Relaxed structures: Zn0.1875Cd0.8125Se/Hg0.1875Cd0.3125Mg0.5S0.625Se0.375 on Zn0.125Cd0.875Se(001)

Each layer is strained to the substrate's lattice, and an alloy is one quasirandom cell.

Bulk Hg0.1875Cd0.3125Mg0.5S0.625Se0.375, strained in its (001) plane (5 Cd, 3 Hg, 8 Mg, 10 S and 6 Se atoms), relaxed in r2SCAN+rVV10:
32
Lattice="8.5659 0 0 0 8.5659 0 0 0 11.0982" pbc="T T T"
Mg 4.393 4.279 0.805
Mg 8.457 4.34 0.759
Cd 8.531 8.546 0.83
Mg 4.289 0.049 0.869
Se 2.133 4.188 2.037
S 2.181 0.073 2.131
S 6.359 0.001 2.229
S 6.434 4.29 2.165
Mg 2.152 2.083 3.527
Mg 6.402 2.166 3.462
Hg 2.18 6.43 3.457
Mg 6.401 6.404 3.459
S 8.549 2.136 4.691
S 4.289 2.203 4.771
S 4.369 6.373 4.841
S 8.494 6.423 4.75
Cd 4.354 0.013 6.133
Cd 8.504 0.008 6.105
Cd 0.044 4.27 6.116
Mg 4.226 4.283 6.131
Se 6.38 4.217 7.547
S 2.185 4.274 7.507
S 6.441 0.047 7.596
Se 2.135 8.564 7.567
Mg 6.427 2.071 8.962
Cd 2.161 2.212 9.026
Hg 6.462 6.452 9.005
Hg 2.104 6.342 9.058
Se 8.499 2.188 10.448
Se 4.37 2.141 10.485
S 8.549 6.397 10.528
Se 4.298 6.457 10.573

A superlattice of the two layers (26 Cd, 4 Hg, 14 Mg, 17 S, 31 Se and 4 Zn atoms), relaxed in r2SCAN:
96
Lattice="8.5659 0 0 0 8.5659 0 0 0 34.6371" pbc="T T T"
Zn 8.54 0.02 0.645
Cd 8.555 4.282 0.591
Cd 4.302 0.017 0.699
Cd 4.294 4.264 0.665
Se 2.005 0.006 2.068
Se 6.559 0.014 2.121
Se 2.112 4.282 2.157
Se 6.455 4.274 2.191
Cd 2.054 2.117 3.684
Cd 6.511 2.123 3.726
Cd 6.508 6.445 3.699
Cd 2.057 6.453 3.677
Se 4.272 2.137 5.136
Se 4.277 6.43 5.127
Se 0.013 2.145 5.387
Se 0.007 6.422 5.374
Zn 0.006 4.288 6.704
Cd 4.283 4.286 6.683
Zn 0.005 8.563 6.681
Cd 4.283 8.563 6.677
Se 2.028 0 8.083
Se 6.542 0 8.08
Se 2.025 4.284 8.118
Se 6.546 4.284 8.115
Cd 2.068 2.124 9.665
Cd 6.5 2.123 9.668
Cd 2.069 6.442 9.664
Cd 6.5 6.443 9.667
Se 4.282 2.141 11.123
Se 4.282 6.428 11.12
Se 0.004 2.033 11.331
Se 0.005 6.533 11.326
Cd 4.268 0 12.691
Cd 4.276 4.286 12.678
Zn 0.013 8.563 12.741
Cd 0.006 4.285 12.756
Se 6.521 8.559 14.124
Se 2.042 8.565 14.17
Se 2.167 4.288 14.277
Se 6.398 4.294 14.255
Cd 6.426 2.097 15.732
Cd 2.137 2.112 15.792
Cd 2.139 6.458 15.8
Cd 6.424 6.473 15.763
Se 4.307 2.103 17.324
Se 8.538 2.178 17.321
Se 8.548 6.405 17.349
Se 4.297 6.465 17.353
Mg 4.369 4.275 18.711
Mg 4.3 0.012 18.827
Mg 8.473 4.283 18.783
Cd 8.531 0.019 18.861
Se 2.156 4.182 20.041
S 2.208 0.079 20.133
S 6.4 4.281 20.122
S 6.339 0.01 20.225
Mg 6.401 6.404 21.431
Mg 2.162 2.082 21.54
Mg 6.388 2.171 21.458
Hg 2.187 6.433 21.465
S 8.542 2.136 22.687
S 8.483 6.426 22.746
S 4.292 2.206 22.795
S 4.384 6.373 22.847
Cd 8.492 0.009 24.129
Cd 0.033 4.272 24.129
Mg 4.228 4.288 24.146
Cd 4.355 0.011 24.161
S 2.185 4.278 25.52
S 6.436 0.048 25.646
Se 6.372 4.215 25.575
Se 2.13 8.561 25.601
Mg 6.415 2.079 27.01
Cd 2.169 2.223 27.057
Hg 2.112 6.333 27.103
Hg 6.447 6.44 27.06
Se 8.499 2.212 28.479
Se 4.366 2.149 28.552
S 8.55 6.377 28.573
Se 4.293 6.417 28.652
Mg 8.465 4.334 29.934
Cd 8.547 8.552 29.934
Mg 4.294 0.033 30.014
Mg 4.39 4.253 30.032
S 6.38 0.003 31.334
S 2.178 0.086 31.261
Se 2.11 4.187 31.263
S 6.465 4.289 31.384
Mg 6.45 2.113 32.634
Hg 2.125 6.467 32.64
Mg 6.439 6.46 32.625
Mg 2.115 2.052 32.717
S 4.3 2.132 33.874
S 4.368 6.432 33.95
S 8.545 2.01 33.958
S 8.484 6.572 34.008
